Relaxed structures: Im-3m Mo(110) on Pnma NdRhO3(100)

6 cells of Mo(110) on 1 of NdRhO3(100), with [1-1-1] along [001]; the film is strained by +0.7% and −2.1% in the plane and +0.5% along its normal. The learned potential PET-MAD placed the film on the substrate, for up to three pairs of terminations. DFT then relaxed up to 6 Å on each side of the interface, with the rest of the substrate held and the rest of the film rigid, and the same atoms of each slab alone.

The interface (Mo36Nd16O48Rh16), relaxed in r2SCAN+rVV10:
116
Lattice="5.3421 0 0 0 7.7688 0 0 0 50.4" pbc="T T F"
O 4.452 0.139 7.442
O 4.451 3.74 7.445
Nd 0.065 5.823 8.024
O 2.324 1.937 8.266
Rh 2.846 0.076 8.56
Rh 2.843 3.796 8.56
O 3.183 5.822 8.598
Nd 5.3 1.939 8.702
O 1.024 4.241 9.634
O 1.027 7.4 9.636
O 3.646 0.324 10.373
O 3.644 3.563 10.376
Nd 2.526 5.825 10.984
O 0.54 1.94 11.103
Rh 0.02 0.004 11.4
Rh 0.021 3.874 11.402
O 4.812 5.824 11.593
Nd 2.769 1.942 11.877
O 1.685 4.293 12.606
O 1.685 7.36 12.606
O 4.356 0.408 13.234
O 4.356 3.476 13.234
Nd 0.135 5.827 13.929
O 2.085 1.942 14.181
Rh 2.671 0 14.376
Rh 2.671 3.884 14.376
O 3.257 5.827 14.57
Nd 5.208 1.942 14.822
O 0.986 4.293 15.517
O 0.986 7.36 15.517
O 3.657 0.408 16.145
O 3.657 3.476 16.145
Nd 2.537 5.827 16.841
O 0.586 1.942 17.093
Rh 0 0 17.287
Rh 0 3.884 17.287
O 4.756 5.827 17.481
Nd 2.806 1.942 17.733
O 1.685 4.293 18.429
O 1.685 7.36 18.429
O 4.356 0.408 19.057
O 4.356 3.476 19.057
Nd 0.135 5.827 19.752
O 2.085 1.942 20.004
Rh 2.671 0 20.198
Rh 2.671 3.884 20.198
O 3.257 5.827 20.393
Nd 5.208 1.942 20.645
O 0.986 4.293 21.34
O 0.986 7.36 21.34
O 3.657 0.408 21.968
O 3.657 3.476 21.968
Nd 2.537 5.827 22.664
O 0.586 1.942 22.916
Rh 0 0 23.11
Rh 0 3.884 23.11
O 4.756 5.827 23.304
Nd 2.806 1.942 23.556
O 1.685 4.293 24.252
O 1.685 7.36 24.252
O 4.379 0.426 24.87
O 4.369 3.457 24.877
Nd 0.185 5.828 25.594
Rh 2.667 3.915 26.012
Rh 2.681 7.734 25.988
O 2.108 1.937 26.088
O 3.289 5.819 26.132
Nd 5.158 1.939 26.505
O 1.07 4.254 27.229
O 1.094 7.425 27.22
O 3.708 0.233 27.725
O 3.654 3.615 27.792
Nd 2.501 5.868 28.365
Nd 2.47 1.869 28.741
O 0.171 1.867 28.928
Rh 4.984 0.054 29.631
Rh 5.029 3.693 29.555
O 4.268 5.875 30.029
O 2.383 0.071 30.534
O 1.535 5.236 30.491
Mo 1.776 3.607 31.747
Mo 0.046 6.135 31.703
Mo 0.993 0.94 31.791
Mo 3.715 0.958 31.819
Mo 4.418 3.461 31.816
Mo 2.833 6.123 31.759
Mo 0.104 2.274 34.027
Mo 2.76 2.257 34.04
Mo 1.006 4.851 33.971
Mo 3.666 4.86 34.002
Mo 1.858 7.448 33.97
Mo 4.555 7.451 33.99
Mo 0.994 0.971 36.248
Mo 3.662 0.973 36.243
Mo 1.9 3.563 36.248
Mo 4.575 3.569 36.244
Mo 0.117 6.153 36.239
Mo 2.785 6.152 36.236
Mo 0.113 2.269 38.476
Mo 2.784 2.269 38.476
Mo 1.004 4.859 38.476
Mo 3.675 4.859 38.476
Mo 1.894 7.448 38.476
Mo 4.565 7.448 38.476
Mo 1.008 0.973 40.708
Mo 3.679 0.973 40.708
Mo 1.898 3.562 40.708
Mo 4.569 3.562 40.708
Mo 0.117 6.152 40.708
Mo 2.788 6.152 40.708
Mo 0.116 2.27 42.854
Mo 2.787 2.27 42.854
Mo 1.006 4.859 42.854
Mo 3.677 4.859 42.854
Mo 1.896 7.449 42.854
Mo 4.567 7.449 42.854

The strained slab of Im-3m Mo(110) alone (Mo36), relaxed in r2SCAN+rVV10:
36
Lattice="5.3421 0 0 0 7.7688 0 0 0 24" pbc="T T F"
Mo 0.695 0.694 6.485
Mo 3.366 0.695 6.484
Mo 1.587 3.284 6.484
Mo 4.256 3.284 6.484
Mo 2.476 5.873 6.484
Mo 5.147 5.874 6.484
Mo 2.476 1.989 8.627
Mo 5.147 1.989 8.626
Mo 0.695 4.579 8.627
Mo 3.366 4.578 8.627
Mo 1.586 7.168 8.627
Mo 4.257 7.168 8.627
Mo 0.695 0.695 10.873
Mo 3.366 0.695 10.873
Mo 1.585 3.284 10.873
Mo 4.256 3.284 10.873
Mo 2.476 5.874 10.873
Mo 5.147 5.874 10.874
Mo 2.475 1.99 13.112
Mo 5.146 1.99 13.112
Mo 0.694 4.579 13.112
Mo 3.365 4.579 13.112
Mo 1.585 7.169 13.112
Mo 4.256 7.169 13.112
Mo 0.698 0.693 15.344
Mo 3.369 0.693 15.344
Mo 1.588 3.283 15.344
Mo 4.259 3.283 15.344
Mo 2.479 5.873 15.344
Mo 5.15 5.873 15.344
Mo 2.477 1.99 17.49
Mo 5.148 1.99 17.49
Mo 0.697 4.58 17.49
Mo 3.368 4.58 17.49
Mo 1.587 7.17 17.49
Mo 4.258 7.17 17.49

The interface (Mo36Nd16O48Rh16), relaxed in r2SCAN+rVV10:
116
Lattice="5.3421 0 0 0 7.7688 0 0 0 50.4" pbc="T T F"
O 4.397 0.103 7.483
O 0.737 3.733 7.453
Nd 5.318 5.808 8.142
O 2.444 1.857 8.235
O 3.002 5.692 8.602
Rh 2.789 7.741 8.629
Nd 5.215 1.9 8.71
Rh 2.333 3.689 8.703
O 0.981 7.432 9.675
O 0.996 4.467 9.914
O 3.762 3.406 10.259
O 3.641 0.295 10.427
O 0.562 1.937 11.141
Nd 2.575 5.853 11.089
Rh 0.026 0.008 11.472
Rh 0.01 3.849 11.518
O 4.814 5.814 11.688
Nd 2.803 1.961 11.912
O 1.685 4.293 12.68
O 1.685 7.36 12.68
O 4.356 0.408 13.308
O 4.356 3.476 13.308
Nd 0.135 5.827 14.003
O 2.085 1.942 14.255
Rh 2.671 0 14.449
Rh 2.671 3.884 14.449
O 3.257 5.827 14.644
Nd 5.208 1.942 14.895
O 0.986 4.293 15.591
O 0.986 7.36 15.591
O 3.657 0.408 16.219
O 3.657 3.476 16.219
Nd 2.537 5.827 16.915
O 0.586 1.942 17.167
Rh 0 0 17.361
Rh 0 3.884 17.361
O 4.756 5.827 17.555
Nd 2.806 1.942 17.807
O 1.685 4.293 18.503
O 1.685 7.36 18.503
O 4.356 0.408 19.131
O 4.356 3.476 19.131
Nd 0.135 5.827 19.826
O 2.085 1.942 20.078
Rh 2.671 0 20.272
Rh 2.671 3.884 20.272
O 3.257 5.827 20.466
Nd 5.208 1.942 20.718
O 0.986 4.293 21.414
O 0.986 7.36 21.414
O 3.657 0.408 22.042
O 3.657 3.476 22.042
Nd 2.537 5.827 22.738
O 0.586 1.942 22.989
Rh 0 0 23.184
Rh 0 3.884 23.184
O 4.756 5.827 23.378
Nd 2.806 1.942 23.63
O 1.685 4.293 24.325
O 1.685 7.36 24.325
O 4.378 0.421 24.945
O 4.382 3.465 24.947
Nd 0.197 5.826 25.679
O 2.121 1.946 26.126
Rh 2.693 3.915 26.073
Rh 2.681 7.742 26.069
O 3.295 5.831 26.26
Nd 5.183 1.94 26.562
O 1.111 4.25 27.321
O 1.097 7.401 27.312
O 3.7 0.304 27.781
O 3.728 3.618 27.786
Nd 2.548 5.824 28.477
Nd 2.528 1.974 28.826
O 0.203 1.941 28.99
Rh 5.03 0.092 29.592
Rh 5.326 3.848 29.563
O 4.69 5.82 29.706
O 2.76 4.227 30.521
O 2.292 7.486 30.489
Mo 5.203 5.887 31.598
Mo 4.193 3.277 31.744
Mo 0.876 0.698 31.772
Mo 3.575 0.696 31.763
Mo 1.485 3.272 31.797
Mo 2.441 5.862 31.833
Mo 4.307 7.171 33.948
Mo 2.525 1.987 34.014
Mo 5.189 1.986 34.037
Mo 0.725 4.562 33.966
Mo 3.415 4.571 33.978
Mo 1.617 7.177 33.988
Mo 0.73 0.682 36.227
Mo 3.399 0.687 36.232
Mo 1.645 3.284 36.225
Mo 4.313 3.277 36.229
Mo 2.522 5.865 36.226
Mo 5.19 5.865 36.228
Mo 2.521 1.98 38.462
Mo 5.192 1.98 38.462
Mo 0.741 4.57 38.462
Mo 3.412 4.57 38.462
Mo 1.631 7.159 38.462
Mo 4.302 7.159 38.462
Mo 0.745 0.684 40.695
Mo 3.416 0.684 40.695
Mo 1.635 3.273 40.695
Mo 4.306 3.273 40.695
Mo 2.525 5.863 40.695
Mo 5.196 5.863 40.695
Mo 2.524 1.981 42.84
Mo 5.195 1.981 42.84
Mo 0.743 4.57 42.84
Mo 3.414 4.57 42.84
Mo 1.633 7.16 42.84
Mo 4.304 7.16 42.84
